Relaxed structures: Fm-3m Au(100) on P41212 TeO2(101)

10 cells of Au(100) on 2 of TeO2(101), with [021] along [10-1]; the film is strained by +3.9% and −2.4% in the plane and −1.3% along its normal. The learned potential PET-MAD placed the film on the substrate, for up to three pairs of terminations. DFT then relaxed up to 6 Å on each side of the interface, with the rest of the substrate held and the rest of the film rigid, and the same atoms of each slab alone.

The interface (Au60O80Te40), relaxed in r2SCAN+rVV10:
180
Lattice="0 8.9761 0 -9.5518 0 0 0 0 44.8" pbc="T T F"
O -5.684 0.232 6.761
O -0.908 0.232 6.761
Te -4.819 7.467 6.862
Te -0.043 7.467 6.862
O -8.831 5.413 7.004
O -4.055 5.413 7.004
O -5.524 2.971 7.261
O -0.748 2.971 7.261
Te -6.876 1.696 7.591
Te -2.1 1.696 7.591
O -6.179 6.709 7.941
O -1.404 6.709 7.941
O -8.517 8.15 8.349
O -3.741 8.15 8.349
Te -9.382 4.393 8.486
Te -4.606 4.393 8.486
O -7.988 3.124 8.741
O -3.212 3.124 8.741
O -6.44 1.051 9.329
O -1.664 1.051 9.329
O -7.931 5.573 9.633
O -3.155 5.573 9.633
Te -7.28 7.318 9.623
Te -2.504 7.318 9.623
Te -4.866 1.395 10.773
Te -0.091 1.395 10.773
O -8.893 7.744 10.934
O -4.117 7.744 10.934
O -5.422 3.183 10.985
O -0.646 3.183 10.985
O -5.924 5.796 11.492
O -1.148 5.796 11.492
Te -7.055 4.29 11.794
Te -2.279 4.29 11.794
O -6.008 0.507 11.997
O -1.233 0.507 11.997
O -8.396 1.86 12.417
O -3.62 1.86 12.417
Te -9.443 7.053 12.62
Te -4.667 7.053 12.62
O -8.319 5.567 12.907
O -3.543 5.567 12.907
O -7.82 8.14 13.43
O -3.044 8.14 13.43
O -6.507 3.693 13.496
O -1.731 3.693 13.496
Te -7.273 0.957 13.631
Te -2.497 0.957 13.631
Te -4.885 3.952 14.826
Te -0.109 3.952 14.826
O -8.895 1.215 14.962
O -4.119 1.215 14.962
O -5.432 5.744 15.027
O -0.656 5.744 15.027
O -5.931 8.317 15.55
O -1.155 8.317 15.55
Te -7.055 6.831 15.837
Te -2.279 6.831 15.837
O -6.008 3.049 16.041
O -1.233 3.049 16.041
O -8.396 4.401 16.46
O -3.62 4.401 16.46
Te -9.443 0.618 16.664
Te -4.667 0.618 16.664
O -8.319 8.109 16.951
O -3.543 8.109 16.951
O -7.82 1.705 17.474
O -3.044 1.705 17.474
O -6.507 6.234 17.539
O -1.731 6.234 17.539
Te -7.273 3.498 17.674
Te -2.497 3.498 17.674
Te -4.885 6.493 18.87
Te -0.109 6.493 18.87
O -8.895 3.756 19.005
O -4.119 3.756 19.005
O -5.432 8.285 19.071
O -0.656 8.285 19.071
O -5.931 1.882 19.594
O -1.155 1.882 19.594
Te -7.055 0.396 19.881
Te -2.279 0.396 19.881
O -6.008 5.59 20.084
O -1.233 5.59 20.084
O -8.396 6.942 20.504
O -3.62 6.942 20.504
Te -9.435 3.172 20.723
Te -4.669 3.175 20.724
O -8.329 1.667 21.015
O -3.551 1.665 21.011
O -7.804 4.247 21.509
O -3.026 4.23 21.52
O -6.51 8.748 21.571
O -1.73 8.761 21.593
Te -7.258 6.039 21.712
Te -2.501 6.027 21.727
Te -4.788 0.127 22.778
Te -0.104 0.117 22.889
O -5.443 1.86 23.02
O -0.706 1.878 23.102
O -8.87 6.268 23.122
O -4.097 6.287 23.059
O -5.852 4.495 23.705
O -1.092 4.379 23.849
O -5.937 8.141 24.044
Te -2.314 2.893 24.117
Te -7.02 3.041 24.078
O -1.129 8.195 24.193
O -3.571 0.497 24.384
O -8.332 0.696 24.502
Te -9.456 5.679 24.809
Te -4.562 5.71 24.818
O -3.49 4.213 25.21
O -8.19 4.334 25.24
O -2.906 6.782 25.431
Te -7.027 8.809 25.522
O -6.303 2.364 25.65
O -7.84 7.111 25.671
O -1.804 2.144 25.754
Te -2.484 8.625 25.76
Au -3.15 2.537 27.8
Au -5.996 3.389 27.801
Au -4.255 8.821 27.808
Au -8.826 4.139 27.899
Au -2.019 5.163 27.89
Au -4.909 6.039 27.914
Au -0.867 7.753 27.92
Au -0.133 1.482 27.956
Au -7.715 6.731 27.997
Au -6.988 0.679 28.141
Au -2.144 0.652 29.823
Au -4.944 1.593 29.914
Au -1.179 3.305 29.874
Au -3.986 4.235 29.853
Au -3.005 6.97 29.854
Au -7.855 2.486 30.019
Au -6.795 5.078 29.959
Au -0.14 5.97 29.957
Au -5.873 7.815 29.973
Au -8.791 8.689 30.039
Au -2.077 5.125 31.943
Au -6.844 0.652 31.979
Au -0.235 1.55 31.979
Au -3.05 2.447 31.951
Au -5.882 3.343 31.994
Au -8.788 4.234 32.001
Au -4.877 6.019 31.96
Au -7.779 6.9 31.985
Au -1.148 7.819 31.956
Au -3.972 8.728 31.95
Au -2.077 0.643 33.999
Au -4.942 1.541 33.999
Au -7.808 2.438 33.999
Au -1.121 3.336 33.999
Au -3.987 4.234 33.999
Au -6.852 5.131 33.999
Au -0.166 6.029 33.999
Au -3.032 6.926 33.999
Au -5.897 7.824 33.999
Au -8.763 8.722 33.999
Au -6.85 0.639 36.041
Au -0.163 1.537 36.041
Au -3.029 2.435 36.041
Au -5.894 3.332 36.041
Au -8.76 4.23 36.041
Au -2.074 5.128 36.041
Au -4.939 6.025 36.041
Au -7.805 6.923 36.041
Au -1.119 7.82 36.041
Au -3.984 8.718 36.041
Au -2.073 0.641 38.051
Au -4.938 1.538 38.051
Au -7.804 2.436 38.051
Au -1.118 3.333 38.051
Au -3.983 4.231 38.051
Au -6.849 5.129 38.051
Au -0.163 6.026 38.051
Au -3.028 6.924 38.051
Au -5.894 7.822 38.051
Au -8.759 8.719 38.051

The strained slab of Fm-3m Au(100) alone (Au60), relaxed in r2SCAN+rVV10:
60
Lattice="0 8.9761 0 -9.5518 0 0 0 0 24" pbc="T T F"
Au -6.848 0.661 6.976
Au -0.162 1.558 6.976
Au -3.027 2.456 6.976
Au -5.893 3.353 6.976
Au -8.758 4.251 6.976
Au -2.072 5.149 6.976
Au -4.938 6.046 6.976
Au -7.803 6.944 6.976
Au -1.117 7.842 6.976
Au -3.982 8.739 6.976
Au -2.073 0.661 8.962
Au -4.939 1.558 8.962
Au -7.804 2.456 8.962
Au -1.118 3.353 8.962
Au -3.983 4.251 8.962
Au -6.849 5.149 8.962
Au -0.163 6.046 8.962
Au -3.028 6.944 8.962
Au -5.894 7.841 8.962
Au -8.759 8.739 8.962
Au -6.85 0.661 10.992
Au -0.164 1.559 10.992
Au -3.029 2.457 10.992
Au -5.895 3.354 10.992
Au -8.76 4.252 10.992
Au -2.074 5.149 10.992
Au -4.94 6.047 10.992
Au -7.805 6.945 10.992
Au -1.119 7.842 10.992
Au -3.985 8.74 10.992
Au -2.075 0.661 13.014
Au -4.941 1.559 13.014
Au -7.806 2.457 13.014
Au -1.12 3.354 13.014
Au -3.985 4.252 13.014
Au -6.851 5.149 13.014
Au -0.165 6.047 13.014
Au -3.03 6.945 13.014
Au -5.896 7.842 13.014
Au -8.761 8.74 13.014
Au -6.848 0.658 15.057
Au -0.162 1.555 15.057
Au -3.027 2.453 15.057
Au -5.893 3.35 15.057
Au -8.758 4.248 15.057
Au -2.072 5.146 15.057
Au -4.938 6.043 15.057
Au -7.803 6.941 15.057
Au -1.117 7.838 15.057
Au -3.983 8.736 15.057
Au -2.071 0.659 17.066
Au -4.937 1.556 17.066
Au -7.803 2.454 17.066
Au -1.116 3.352 17.066
Au -3.982 4.249 17.066
Au -6.847 5.147 17.066
Au -0.161 6.044 17.066
Au -3.027 6.942 17.066
Au -5.892 7.84 17.066
Au -8.758 8.737 17.066
